Relaxed structures from a DFT study of interstitial Ti inside the layer in free-standing monolayer 2H-MoSe2

They can include metastable forms and reference structures, such as a clean host or a free molecule. Learned potentials proposed many of the starting structures, and made any amorphous part.

A slab (Mo36Se72Ti, charge -1, net moment 1 μB), relaxed in r2SCAN+rVV10:
109
Lattice="19.822 0 0 -9.911 17.1663 0 0 0 19" pbc="T T F"
Se -1.644 5.044 7.679
Se 3.319 7.641 7.849
Se -3.323 7.704 7.847
Se 0.027 7.731 7.825
Se -1.655 10.524 7.842
Se 1.649 10.511 7.84
Se -0.019 13.351 7.848
Se -8.093 16.103 7.786
Se 4.773 16.099 7.774
Se 0.053 1.871 7.927
Se 3.328 1.892 7.88
Se 6.62 1.906 7.861
Se 9.903 1.906 7.862
Se 13.196 1.884 7.893
Se 16.483 1.894 7.939
Se 1.658 4.793 7.863
Se 4.965 4.766 7.864
Se 8.268 4.769 7.864
Se 11.573 4.763 7.876
Se 14.876 4.766 7.88
Se 6.619 7.628 7.86
Se 9.916 7.625 7.866
Se 13.214 7.63 7.864
Se -4.952 10.501 7.852
Se 4.96 10.487 7.858
Se 8.266 10.491 7.875
Se 11.568 10.482 7.87
Se -6.567 13.31 7.87
Se 3.257 13.31 7.857
Se 6.598 13.347 7.887
Se 9.926 13.348 7.896
Se -3.295 13.35 7.855
Se -4.905 16.197 7.868
Se -1.657 16.206 7.854
Se 1.587 16.193 7.861
Se 8.25 16.216 7.969
Mo 11.542 2.847 9.528
Mo 1.704 2.885 9.529
Mo 4.979 2.854 9.522
Mo 8.261 2.862 9.521
Mo -1.536 3.408 9.455
Mo 3.312 5.743 9.509
Mo 6.615 5.723 9.517
Mo 9.916 5.721 9.524
Mo 13.229 5.732 9.527
Mo -3.284 5.812 9.498
Mo 0.004 5.86 9.487
Mo -4.965 8.617 9.516
Mo -1.643 8.637 9.501
Mo 1.67 8.627 9.503
Mo 4.964 8.583 9.513
Mo 8.265 8.578 9.522
Mo 11.566 8.576 9.525
Mo -6.586 11.42 9.527
Mo 3.287 11.422 9.514
Mo 6.597 11.433 9.526
Mo 9.927 11.432 9.533
Mo -3.3 11.453 9.515
Mo -0.006 11.454 9.509
Mo -8.179 14.261 9.545
Mo -4.923 14.287 9.528
Mo -1.655 14.301 9.518
Mo 1.611 14.284 9.519
Mo 4.871 14.255 9.531
Mo -6.541 17.117 9.539
Mo 3.223 17.099 9.536
Mo -3.276 17.163 9.524
Mo -0.035 17.16 9.523
Ti 18.155 1.043 9.627
Mo 14.82 2.873 9.55
Mo 8.257 14.256 9.556
Mo -9.533 16.938 9.573
Mo 6.199 16.94 9.568
Se 16.392 1.802 11.243
Se 0.083 1.886 11.206
Se 3.335 1.906 11.179
Se 6.621 1.909 11.183
Se 9.896 1.904 11.185
Se 13.175 1.884 11.184
Se 1.646 4.815 11.153
Se 4.958 4.774 11.168
Se 8.262 4.771 11.178
Se 11.571 4.767 11.177
Se 14.895 4.787 11.174
Se 3.31 7.642 11.166
Se 6.611 7.627 11.174
Se 9.914 7.624 11.181
Se 13.221 7.634 11.182
Se -3.306 7.695 11.163
Se 0.023 7.717 11.166
Se -4.939 10.494 11.188
Se -1.65 10.512 11.174
Se 1.643 10.5 11.176
Se 4.949 10.477 11.177
Se 8.26 10.482 11.18
Se 11.573 10.474 11.187
Se -6.551 13.299 11.197
Se -3.286 13.342 11.186
Se -0.021 13.34 11.182
Se 3.244 13.296 11.185
Se 6.58 13.326 11.188
Se 9.934 13.329 11.194
Se -4.89 16.195 11.192
Se -1.656 16.201 11.188
Se 1.574 16.184 11.19
Se 8.248 16.176 11.199
Se -1.63 5.002 11.268
Se -8.062 16.091 11.321
Se 4.743 16.069 11.312

A slab (Mo36Se72Ti, charge -1, net moment 1 μB), relaxed in r2SCAN+rVV10:
109
Lattice="19.822 0 0 -9.911 17.1663 0 0 0 19" pbc="T T F"
Se 4.72 16.068 7.676
Se -1.645 4.984 7.777
Se -1.661 10.51 7.848
Se 1.632 10.483 7.839
Se 4.953 10.471 7.847
Se -0.032 13.34 7.841
Se 3.228 13.277 7.823
Se -8.083 16.127 7.791
Se 1.58 16.194 7.848
Se 3.313 1.898 7.899
Se 6.618 1.909 7.872
Se 9.912 1.909 7.866
Se 13.225 1.902 7.884
Se 16.512 1.942 7.945
Se 1.651 4.779 7.889
Se 4.959 4.763 7.877
Se 8.267 4.766 7.867
Se 11.574 4.763 7.878
Se 14.878 4.797 7.896
Se 3.309 7.627 7.857
Se 6.615 7.62 7.86
Se 9.915 7.622 7.864
Se 13.212 7.638 7.863
Se -3.319 7.698 7.861
Se 0.012 7.692 7.857
Se -4.953 10.501 7.855
Se 8.267 10.484 7.863
Se 11.571 10.481 7.862
Se -6.569 13.318 7.87
Se -3.299 13.347 7.855
Se 6.589 13.334 7.862
Se 9.937 13.339 7.881
Se -4.9 16.201 7.873
Se -1.658 16.206 7.854
Se 8.32 16.186 7.93
Se -0.011 1.915 7.976
Mo 11.563 2.844 9.529
Mo 4.974 2.854 9.536
Mo 8.268 2.862 9.527
Mo 3.308 5.738 9.527
Mo 6.616 5.72 9.523
Mo 9.915 5.719 9.525
Mo 13.217 5.749 9.53
Mo -3.285 5.828 9.538
Mo 0.002 5.822 9.532
Mo -4.968 8.618 9.523
Mo -1.653 8.631 9.52
Mo 1.663 8.61 9.513
Mo 4.96 8.576 9.512
Mo 8.263 8.576 9.517
Mo 11.563 8.582 9.522
Mo -6.591 11.424 9.525
Mo -0.011 11.446 9.508
Mo 3.274 11.407 9.501
Mo 6.594 11.426 9.508
Mo 9.929 11.428 9.522
Mo -3.302 11.451 9.519
Mo 4.835 14.233 9.485
Mo 8.266 14.249 9.53
Mo -8.184 14.274 9.541
Mo -4.923 14.288 9.53
Mo -1.657 14.299 9.516
Mo 1.61 14.271 9.5
Mo 6.2 16.777 9.452
Mo -6.531 17.121 9.549
Mo 3.241 17.105 9.499
Mo -3.272 17.162 9.529
Mo -0.032 17.16 9.518
Ti 18.08 0.923 9.638
Mo 1.693 2.889 9.56
Mo 14.834 2.897 9.555
Mo -1.661 3.33 9.573
Mo -9.526 16.956 9.578
Se 0.025 1.938 11.203
Se 3.335 1.901 11.198
Se 6.627 1.908 11.189
Se 9.912 1.9 11.184
Se 13.215 1.874 11.178
Se 1.66 4.807 11.19
Se 4.964 4.774 11.181
Se 8.266 4.77 11.183
Se 11.569 4.763 11.179
Se 14.867 4.819 11.187
Se 3.312 7.644 11.177
Se 6.612 7.629 11.174
Se 9.911 7.627 11.178
Se 13.21 7.646 11.187
Se -3.318 7.715 11.191
Se 0.019 7.712 11.185
Se -4.948 10.502 11.189
Se -1.652 10.517 11.182
Se 1.639 10.494 11.175
Se 4.947 10.479 11.164
Se 8.255 10.486 11.168
Se 11.568 10.479 11.184
Se -6.56 13.305 11.193
Se -3.286 13.343 11.187
Se -0.017 13.34 11.174
Se 3.239 13.287 11.165
Se 6.561 13.332 11.151
Se 9.928 13.325 11.18
Se 8.316 16.149 11.21
Se -4.882 16.192 11.199
Se -1.646 16.198 11.189
Se 1.597 16.183 11.163
Se 16.55 2.082 11.254
Se -1.632 5.029 11.315
Se -8.056 16.104 11.324
Se 4.767 16.076 11.268

A slab (Mo36Se72Ti, charge -1, net moment 1 μB), relaxed in r2SCAN+rVV10:
109
Lattice="19.822 0 0 -9.911 17.1663 0 0 0 19" pbc="T T F"
Se 4.717 10.371 7.731
Se 11.801 10.37 7.723
Se 8.258 16.432 7.702
Se 3.314 1.923 7.838
Se 6.614 1.922 7.841
Se 9.906 1.921 7.842
Se 13.205 1.922 7.842
Se 0.018 1.965 7.834
Se 16.5 1.964 7.837
Se -1.651 4.773 7.834
Se 1.637 4.767 7.83
Se 4.949 4.771 7.84
Se 8.259 4.794 7.849
Se 11.569 4.77 7.84
Se 14.882 4.765 7.831
Se -3.276 7.609 7.829
Se -0.025 7.61 7.831
Se 3.228 7.574 7.834
Se 13.292 7.572 7.829
Se -4.866 10.466 7.834
Se -1.65 10.477 7.831
Se 1.565 10.466 7.84
Se -6.555 13.344 7.842
Se -3.281 13.357 7.835
Se -0.019 13.357 7.839
Se -8.246 16.245 7.844
Se -4.941 16.223 7.844
Se -1.65 16.227 7.841
Se 6.568 7.644 7.856
Se 9.948 7.646 7.856
Se 8.255 10.506 7.865
Se 3.254 13.343 7.852
Se 6.513 13.317 7.874
Se 10.003 13.318 7.869
Se 1.64 16.222 7.85
Se 4.942 16.243 7.851
Mo 3.317 0.023 9.496
Mo 6.616 0.016 9.498
Mo 9.904 0.015 9.501
Mo 13.203 0.022 9.503
Mo 0.026 0.089 9.498
Mo 16.492 0.088 9.501
Mo -1.651 2.888 9.499
Mo 1.662 2.889 9.498
Mo 4.96 2.87 9.498
Mo 8.259 2.879 9.499
Mo 11.558 2.87 9.5
Mo 14.857 2.889 9.5
Mo -3.293 5.718 9.499
Mo -0.01 5.718 9.499
Mo 3.274 5.695 9.5
Mo 6.586 5.731 9.499
Mo 9.932 5.731 9.498
Mo 13.245 5.695 9.498
Mo 8.256 8.548 9.499
Mo -4.899 8.551 9.497
Mo -1.651 8.57 9.499
Mo 1.596 8.552 9.502
Mo 4.823 8.558 9.502
Mo 11.698 8.56 9.496
Mo 6.154 11.212 9.503
Mo 10.366 11.211 9.495
Mo -6.506 11.394 9.495
Mo -3.261 11.444 9.498
Mo -0.042 11.444 9.502
Mo 3.204 11.393 9.504
Mo 8.261 12.46 9.498
Mo -4.919 14.303 9.496
Mo -1.651 14.317 9.5
Mo 1.616 14.303 9.503
Mo -8.169 14.351 9.495
Mo 4.868 14.352 9.504
Ti 8.262 14.84 9.501
Se 8.26 4.794 11.147
Se 6.57 7.643 11.144
Se 9.949 7.647 11.139
Se 8.261 10.505 11.132
Se -6.556 13.343 11.147
Se 6.517 13.317 11.129
Se 10.006 13.318 11.124
Se -8.244 16.243 11.149
Se -4.942 16.222 11.149
Se 3.314 1.922 11.156
Se 6.613 1.922 11.155
Se 9.905 1.923 11.157
Se 13.205 1.924 11.16
Se 0.019 1.964 11.163
Se 16.501 1.965 11.164
Se -1.652 4.774 11.165
Se 1.637 4.766 11.168
Se 4.95 4.769 11.157
Se 11.568 4.771 11.157
Se 14.881 4.767 11.168
Se -3.278 7.61 11.167
Se -0.027 7.609 11.169
Se 3.228 7.572 11.169
Se 13.291 7.574 11.165
Se -4.868 10.466 11.159
Se -1.653 10.477 11.168
Se 1.563 10.465 11.165
Se 3.254 13.343 11.156
Se -3.284 13.357 11.16
Se -0.022 13.357 11.164
Se -1.653 16.228 11.157
Se 1.639 16.223 11.155
Se 4.943 16.244 11.155
Se 4.718 10.37 11.275
Se 11.801 10.371 11.268
Se 8.261 16.433 11.298

A slab (Mo36Se72Ti, charge -1, net moment 1 μB), relaxed in HSE06:
109
Lattice="19.6876 0 0 -9.8438 17.05 0 0 0 19" pbc="T T F"
Se 4.673 10.299 7.737
Se 11.735 10.299 7.737
Se 8.204 16.329 7.708
Se 3.293 1.917 7.847
Se 6.57 1.917 7.849
Se 9.838 1.917 7.849
Se 13.114 1.917 7.847
Se 0.02 1.955 7.842
Se 16.388 1.955 7.843
Se -1.64 4.743 7.841
Se 1.625 4.738 7.838
Se 4.915 4.744 7.847
Se 11.492 4.744 7.847
Se 14.782 4.737 7.838
Se 3.197 7.523 7.834
Se 13.211 7.523 7.835
Se -3.252 7.56 7.837
Se -0.028 7.56 7.837
Se -4.827 10.398 7.843
Se -1.64 10.41 7.837
Se 1.547 10.399 7.843
Se -3.257 13.272 7.844
Se -0.022 13.272 7.844
Se -1.64 16.125 7.848
Se 8.204 4.77 7.857
Se 6.518 7.599 7.863
Se 9.889 7.601 7.864
Se 8.203 10.443 7.872
Se 6.462 13.224 7.883
Se 9.946 13.224 7.883
Se -6.506 13.259 7.855
Se 3.227 13.259 7.855
Se -8.185 16.142 7.854
Se -4.905 16.12 7.854
Se 1.626 16.12 7.855
Se 4.905 16.143 7.854
Mo 3.296 0.03 9.499
Mo 6.572 0.024 9.499
Mo 9.836 0.024 9.5
Mo 13.112 0.03 9.5
Mo 0.032 0.092 9.5
Mo 16.376 0.092 9.5
Mo -1.64 2.871 9.5
Mo 1.651 2.874 9.499
Mo 4.928 2.857 9.499
Mo 8.204 2.868 9.499
Mo 11.48 2.858 9.499
Mo 14.757 2.874 9.5
Mo -3.269 5.682 9.499
Mo -0.011 5.682 9.499
Mo 3.25 5.661 9.498
Mo 6.539 5.698 9.498
Mo 9.868 5.699 9.498
Mo 13.158 5.661 9.499
Mo -4.861 8.497 9.499
Mo -1.64 8.516 9.499
Mo 1.581 8.497 9.499
Mo 4.774 8.501 9.498
Mo 8.202 8.49 9.497
Mo 11.635 8.502 9.498
Mo 6.106 11.135 9.497
Mo 10.302 11.136 9.497
Mo -6.452 11.321 9.498
Mo 3.173 11.321 9.498
Mo -3.235 11.371 9.499
Mo -0.044 11.371 9.499
Mo 8.204 12.378 9.496
Mo -4.881 14.212 9.499
Mo -1.64 14.227 9.499
Mo 1.601 14.212 9.499
Mo -8.108 14.265 9.498
Mo 4.828 14.266 9.499
Ti 8.204 14.747 9.5
Se 6.57 1.917 11.149
Se 9.838 1.918 11.15
Se 8.204 4.771 11.14
Se 6.518 7.6 11.132
Se 9.889 7.602 11.131
Se 8.203 10.443 11.121
Se 6.463 13.224 11.112
Se 9.945 13.223 11.112
Se -6.507 13.259 11.142
Se 3.228 13.259 11.142
Se -8.184 16.141 11.144
Se -4.905 16.119 11.144
Se 1.626 16.12 11.144
Se 4.905 16.142 11.144
Se 3.294 1.917 11.151
Se 13.114 1.918 11.152
Se 0.02 1.955 11.157
Se 16.388 1.955 11.157
Se -1.64 4.743 11.158
Se 1.626 4.738 11.16
Se 4.916 4.744 11.15
Se 11.492 4.745 11.151
Se 14.782 4.738 11.161
Se 3.198 7.523 11.162
Se 13.21 7.524 11.163
Se -3.252 7.561 11.161
Se -0.028 7.561 11.161
Se -4.828 10.399 11.155
Se -1.64 10.41 11.161
Se 1.548 10.399 11.154
Se -3.257 13.272 11.154
Se -0.022 13.272 11.154
Se -1.64 16.125 11.15
Se 4.674 10.299 11.259
Se 11.734 10.3 11.259
Se 8.204 16.33 11.292

A slab (Mo36Se72Ti, charge -1, net moment 1 μB), relaxed in HSE06:
109
Lattice="19.6876 0 0 -9.8438 17.05 0 0 0 19" pbc="T T F"
Se -1.655 4.989 7.732
Se -7.991 15.962 7.732
Se 4.749 16.003 7.736
Se 6.576 1.888 7.847
Se 9.835 1.896 7.845
Se 3.283 7.593 7.847
Se 9.835 7.572 7.849
Se 13.115 7.591 7.847
Se -3.298 7.661 7.847
Se 0.012 7.677 7.836
Se -4.907 10.427 7.839
Se 1.641 10.438 7.84
Se 4.92 10.411 7.845
Se 11.491 10.403 7.847
Se -1.632 10.454 7.839
Se -6.498 13.203 7.847
Se -3.247 13.25 7.839
Se 3.247 13.224 7.845
Se 0 13.261 7.84
Se -4.83 16.062 7.835
Se -1.624 16.094 7.84
Se 1.592 16.091 7.845
Se 3.307 1.848 7.867
Se 0.035 1.915 7.87
Se 13.107 1.892 7.858
Se 16.385 1.929 7.889
Se 4.905 4.726 7.859
Se 8.193 4.735 7.85
Se 11.475 4.739 7.855
Se 1.615 4.784 7.865
Se 14.755 4.775 7.855
Se 6.557 7.569 7.85
Se 8.201 10.409 7.855
Se 6.552 13.246 7.859
Se 9.873 13.231 7.855
Se 8.223 16.066 7.888
Mo 9.827 0 9.5
Ti 18.087 0.969 9.5
Mo 4.943 2.819 9.5
Mo 8.206 2.84 9.5
Mo 11.466 2.836 9.5
Mo 1.713 2.887 9.5
Mo 14.714 2.888 9.5
Mo -1.649 3.336 9.5
Mo 3.272 5.713 9.5
Mo 6.553 5.678 9.5
Mo 9.833 5.683 9.5
Mo 13.116 5.706 9.5
Mo -3.293 5.787 9.5
Mo -0.051 5.826 9.5
Mo 4.923 8.528 9.5
Mo 8.198 8.515 9.5
Mo 11.476 8.52 9.5
Mo -4.937 8.562 9.5
Mo -1.635 8.591 9.5
Mo 1.653 8.57 9.5
Mo -6.538 11.334 9.5
Mo 9.86 11.346 9.5
Mo -3.266 11.375 9.5
Mo 0.004 11.383 9.5
Mo 3.273 11.352 9.5
Mo 6.549 11.354 9.5
Mo -8.119 14.145 9.5
Mo 8.219 14.14 9.5
Mo -4.861 14.179 9.5
Mo -1.624 14.203 9.5
Mo 1.62 14.196 9.5
Mo 4.858 14.178 9.5
Mo -9.42 16.793 9.5
Mo 6.192 16.835 9.5
Mo -6.465 16.932 9.5
Mo -3.237 17.038 9.5
Mo 3.224 17.01 9.5
Se 3.307 1.848 11.132
Se 0.035 1.915 11.131
Se 13.106 1.892 11.142
Se 16.385 1.929 11.111
Se 4.906 4.726 11.141
Se 8.193 4.735 11.149
Se 11.475 4.739 11.145
Se 1.615 4.784 11.135
Se 14.755 4.775 11.145
Se 6.557 7.569 11.149
Se 8.201 10.409 11.144
Se 6.552 13.246 11.141
Se 9.873 13.231 11.145
Se 8.223 16.066 11.112
Se 6.576 1.888 11.152
Se 9.835 1.896 11.154
Se 3.283 7.593 11.152
Se 9.835 7.572 11.151
Se 13.115 7.591 11.152
Se -3.298 7.662 11.153
Se 0.012 7.677 11.164
Se -4.907 10.427 11.16
Se 1.641 10.438 11.159
Se 4.92 10.411 11.154
Se 11.491 10.404 11.152
Se -1.632 10.454 11.161
Se -6.498 13.203 11.153
Se -3.247 13.25 11.161
Se 3.247 13.224 11.155
Se 0 13.261 11.16
Se -4.83 16.062 11.164
Se -1.624 16.093 11.159
Se 1.592 16.091 11.155
Se -1.655 4.99 11.268
Se -7.991 15.962 11.268
Se 4.749 16.003 11.263

A slab (Mo36Se72Ti, charge -2), relaxed in r2SCAN+rVV10:
109
Lattice="19.822 0 0 -9.911 17.1663 0 0 0 19" pbc="T T F"
Se 7.787 15.713 7.312
Se 4.715 16.086 7.817
Se 16.733 1.874 7.938
Se 6.482 13.161 7.941
Se 9.95 13.251 7.92
Se 9.891 1.905 8.047
Se 13.234 1.885 7.966
Se 0.241 2.32 8.031
Se 11.569 4.756 8.019
Se 14.926 4.766 7.977
Se -1.566 4.911 8.044
Se 13.231 7.614 8.009
Se -3.274 7.67 8.032
Se 8.228 10.424 8.037
Se 11.57 10.447 8.004
Se -4.943 10.494 8.006
Se -0.039 13.344 8.044
Se 3.209 13.277 8.008
Se -6.593 13.355 7.995
Se -3.311 13.362 8.039
Se -4.953 16.231 8.039
Se 1.569 16.186 8.008
Se 6.577 1.932 8.126
Se 8.243 4.764 8.106
Se 6.592 7.609 8.127
Se 9.904 7.601 8.053
Se 0.034 7.706 8.112
Se 4.919 10.447 8.082
Se -1.648 10.513 8.052
Se 1.632 10.491 8.091
Se -8.388 16.248 8.11
Se -1.683 16.221 8.059
Se 4.951 4.787 8.189
Se 1.747 4.973 8.17
Se 3.328 7.688 8.157
Se 3.282 1.954 8.269
Ti 18.798 0.277 8.498
Mo 8.209 14.185 9.44
Mo 6.395 16.951 9.385
Mo 14.948 2.817 9.574
Mo 13.255 5.693 9.649
Mo 9.899 11.405 9.642
Mo 11.537 14.2 9.648
Mo 4.88 14.267 9.589
Mo 3.273 17.114 9.614
Mo 11.599 2.838 9.655
Mo 8.281 2.851 9.75
Mo -1.502 3.045 9.699
Mo 9.941 5.704 9.714
Mo -3.284 5.759 9.674
Mo -4.953 8.591 9.669
Mo -1.656 8.636 9.729
Mo 8.274 8.563 9.732
Mo 11.58 8.556 9.676
Mo -6.6 11.435 9.65
Mo 3.28 11.442 9.733
Mo 6.576 11.403 9.702
Mo -3.315 11.452 9.69
Mo -0.02 11.468 9.73
Mo -4.957 14.312 9.693
Mo -1.666 14.307 9.708
Mo 1.615 14.293 9.685
Mo -3.303 17.156 9.742
Mo -0.011 17.16 9.699
Mo 4.986 2.879 9.841
Mo 6.629 5.728 9.803
Mo 0.031 5.856 9.801
Mo 1.656 8.649 9.796
Mo 4.972 8.621 9.798
Mo -6.535 17.055 9.78
Mo 1.689 3.186 9.919
Mo 3.352 5.85 9.861
Mo 0.728 0.65 10.079
Se 8.468 16.356 10.742
Se 16.611 1.74 11.115
Se 6.625 13.411 11.235
Se 9.824 13.354 11.234
Se 13.308 1.875 11.25
Se 11.629 4.732 11.324
Se 14.91 4.685 11.276
Se -3.33 7.65 11.346
Se 13.238 7.594 11.318
Se -4.977 10.489 11.328
Se 11.563 10.485 11.307
Se -6.627 13.311 11.318
Se 3.297 13.378 11.334
Se 1.664 16.211 11.329
Se 4.961 16.162 11.257
Se 3.305 1.883 11.444
Se 6.654 1.884 11.435
Se 9.977 1.897 11.357
Se 8.321 4.757 11.409
Se -1.685 4.876 11.4
Se 9.957 7.616 11.365
Se -0.031 7.745 11.446
Se 6.651 7.652 11.437
Se -1.687 10.534 11.381
Se 8.276 10.497 11.35
Se 1.63 10.562 11.422
Se 4.96 10.55 11.42
Se -3.325 13.347 11.352
Se -0.017 13.377 11.374
Se -4.903 16.161 11.427
Se -1.637 16.205 11.375
Se 4.999 4.795 11.493
Se 3.331 7.757 11.491
Se -8.168 16.042 11.481
Se 1.694 5.033 11.567
Se 0.005 2.326 11.688

A slab (Mo36Se72Ti, charge -2, net moment 2 μB), relaxed in r2SCAN+rVV10:
109
Lattice="19.822 0 0 -9.911 17.1663 0 0 0 19" pbc="T T F"
Se -1.614 5.082 7.667
Se 0.041 7.774 7.836
Se -8.12 16.114 7.813
Se 4.751 16.083 7.796
Se 13.135 1.835 7.878
Se 0.073 1.854 7.921
Se 3.334 1.897 7.885
Se 6.615 1.902 7.876
Se 9.884 1.893 7.882
Se 16.434 1.856 7.95
Se 11.603 4.744 7.906
Se 1.672 4.816 7.881
Se 4.981 4.767 7.878
Se 8.285 4.765 7.884
Se 6.636 7.629 7.88
Se 9.938 7.615 7.892
Se 13.239 7.607 7.891
Se -3.304 7.722 7.868
Se 3.333 7.652 7.865
Se -4.955 10.503 7.881
Se -1.66 10.543 7.861
Se 1.652 10.528 7.857
Se 4.969 10.493 7.876
Se 8.277 10.49 7.897
Se 11.575 10.475 7.897
Se -6.581 13.316 7.896
Se 3.246 13.309 7.873
Se 6.597 13.35 7.905
Se -3.312 13.356 7.877
Se -0.037 13.353 7.866
Se 9.92 13.353 7.917
Se -4.926 16.2 7.89
Se -1.679 16.201 7.872
Se 1.56 16.176 7.879
Se 14.945 4.712 7.95
Se 8.225 16.239 8.002
Mo 1.718 2.877 9.535
Mo 4.982 2.854 9.536
Mo 8.251 2.855 9.54
Mo -1.308 3.478 9.468
Mo 6.631 5.721 9.534
Mo 9.936 5.707 9.546
Mo -3.182 5.842 9.521
Mo 3.336 5.75 9.521
Mo 0.025 5.916 9.501
Mo -4.954 8.616 9.542
Mo 1.683 8.649 9.518
Mo 4.978 8.589 9.529
Mo 8.282 8.575 9.543
Mo 11.586 8.566 9.55
Mo -1.632 8.666 9.522
Mo 3.29 11.428 9.531
Mo 6.606 11.435 9.545
Mo -3.304 11.463 9.539
Mo -0.01 11.466 9.529
Mo 4.86 14.245 9.548
Mo -1.672 14.302 9.54
Mo 1.592 14.274 9.539
Mo -0.058 17.147 9.543
Mo -3.293 17.163 9.543
Ti 18.111 1.131 9.641
Mo 11.526 2.813 9.551
Mo 14.707 2.76 9.584
Mo 13.263 5.713 9.552
Mo -6.59 11.426 9.553
Mo 9.931 11.432 9.556
Mo -8.194 14.274 9.568
Mo -4.939 14.292 9.551
Mo 8.249 14.267 9.573
Mo 6.181 16.94 9.584
Mo -9.578 16.962 9.587
Mo -6.56 17.13 9.556
Mo 3.192 17.073 9.557
Se 13.103 1.828 11.248
Se 0.079 1.919 11.216
Se 3.335 1.917 11.198
Se 6.612 1.907 11.203
Se 9.872 1.891 11.207
Se 11.598 4.747 11.194
Se 14.969 4.737 11.156
Se 1.662 4.838 11.156
Se 4.97 4.776 11.182
Se 8.275 4.765 11.196
Se 3.323 7.649 11.177
Se 6.624 7.626 11.19
Se 9.932 7.613 11.2
Se 13.245 7.611 11.207
Se -3.284 7.71 11.191
Se 0.043 7.754 11.19
Se -4.941 10.497 11.21
Se -1.65 10.53 11.198
Se 1.648 10.514 11.194
Se 4.956 10.481 11.193
Se 8.267 10.48 11.199
Se 11.578 10.469 11.21
Se -6.567 13.309 11.221
Se -3.301 13.349 11.21
Se -0.036 13.341 11.205
Se 3.235 13.294 11.204
Se 6.578 13.331 11.206
Se 9.924 13.337 11.215
Se -4.913 16.203 11.21
Se -1.678 16.198 11.211
Se 1.547 16.164 11.212
Se 8.226 16.208 11.189
Se 16.338 1.761 11.286
Se -1.592 5.035 11.306
Se -8.092 16.113 11.333
Se 4.726 16.052 11.325

A slab (Mo36Se72Ti, charge -2), relaxed in r2SCAN+rVV10:
109
Lattice="19.822 0 0 -9.911 17.1663 0 0 0 19" pbc="T T F"
Se -1.676 4.984 7.708
Se -8.063 16.099 7.716
Se 4.762 16.132 7.705
Se 6.612 1.911 7.844
Se 9.898 1.914 7.842
Se 13.185 1.902 7.847
Se 4.945 4.776 7.848
Se 8.25 4.778 7.845
Se 11.552 4.777 7.845
Se 14.856 4.8 7.846
Se 3.306 7.642 7.839
Se 6.605 7.632 7.841
Se 9.9 7.635 7.845
Se 13.204 7.641 7.842
Se -3.319 7.697 7.841
Se -4.949 10.498 7.835
Se -1.651 10.512 7.835
Se 1.634 10.504 7.817
Se 4.948 10.484 7.838
Se 8.249 10.498 7.848
Se 11.563 10.487 7.843
Se -6.547 13.303 7.834
Se -3.282 13.341 7.831
Se -0.015 13.345 7.835
Se -4.883 16.188 7.835
Se -1.651 16.206 7.835
Se 1.589 16.196 7.841
Se 0.026 1.918 7.863
Se 3.319 1.886 7.86
Se 16.481 1.932 7.879
Se 1.645 4.799 7.851
Se 0.019 7.69 7.851
Se 3.266 13.31 7.853
Se 6.579 13.344 7.851
Se 9.937 13.35 7.859
Se 8.265 16.187 7.863
Mo 9.881 -0.001 9.5
Ti 18.18 0.951 9.5
Mo 1.695 2.895 9.5
Mo 4.966 2.863 9.5
Mo 8.257 2.868 9.5
Mo 11.541 2.869 9.5
Mo 14.804 2.9 9.5
Mo -1.661 3.334 9.499
Mo 3.3 5.75 9.5
Mo 6.597 5.729 9.5
Mo 9.904 5.728 9.5
Mo 13.2 5.739 9.5
Mo -3.302 5.807 9.499
Mo -0.045 5.784 9.499
Mo -4.969 8.616 9.5
Mo -1.652 8.628 9.499
Mo 1.674 8.641 9.499
Mo 4.958 8.584 9.5
Mo 8.249 8.592 9.5
Mo 11.558 8.586 9.5
Mo -6.588 11.423 9.5
Mo -3.299 11.448 9.5
Mo -0.002 11.448 9.5
Mo 3.269 11.398 9.5
Mo 6.583 11.433 9.5
Mo 9.917 11.436 9.5
Mo -8.157 14.287 9.5
Mo -4.907 14.28 9.5
Mo -1.651 14.303 9.5
Mo 1.617 14.288 9.5
Mo 4.884 14.323 9.5
Mo 8.254 14.254 9.5
Mo -9.499 16.928 9.5
Mo 6.195 16.942 9.5
Mo -6.54 17.087 9.5
Mo 3.235 17.123 9.5
Mo -3.274 17.161 9.5
Se 0.026 1.918 11.137
Se 3.319 1.886 11.14
Se 16.481 1.932 11.12
Se 1.645 4.799 11.148
Se 0.019 7.69 11.148
Se 3.266 13.31 11.147
Se 6.579 13.344 11.149
Se 9.937 13.35 11.141
Se 8.266 16.188 11.137
Se 6.612 1.911 11.156
Se 9.898 1.914 11.158
Se 13.185 1.903 11.152
Se 4.945 4.776 11.152
Se 8.25 4.778 11.155
Se 11.552 4.777 11.155
Se 14.856 4.8 11.153
Se 3.306 7.642 11.161
Se 6.604 7.633 11.159
Se 9.9 7.635 11.155
Se 13.204 7.64 11.157
Se -3.319 7.697 11.158
Se -4.949 10.497 11.165
Se -1.651 10.512 11.165
Se 1.634 10.504 11.182
Se 4.948 10.484 11.162
Se 8.249 10.498 11.153
Se 11.563 10.487 11.157
Se -6.547 13.303 11.166
Se -3.282 13.341 11.169
Se -0.015 13.344 11.165
Se -4.883 16.188 11.166
Se -1.651 16.206 11.165
Se 1.589 16.196 11.159
Se -1.676 4.984 11.291
Se -8.063 16.099 11.285
Se 4.762 16.132 11.295
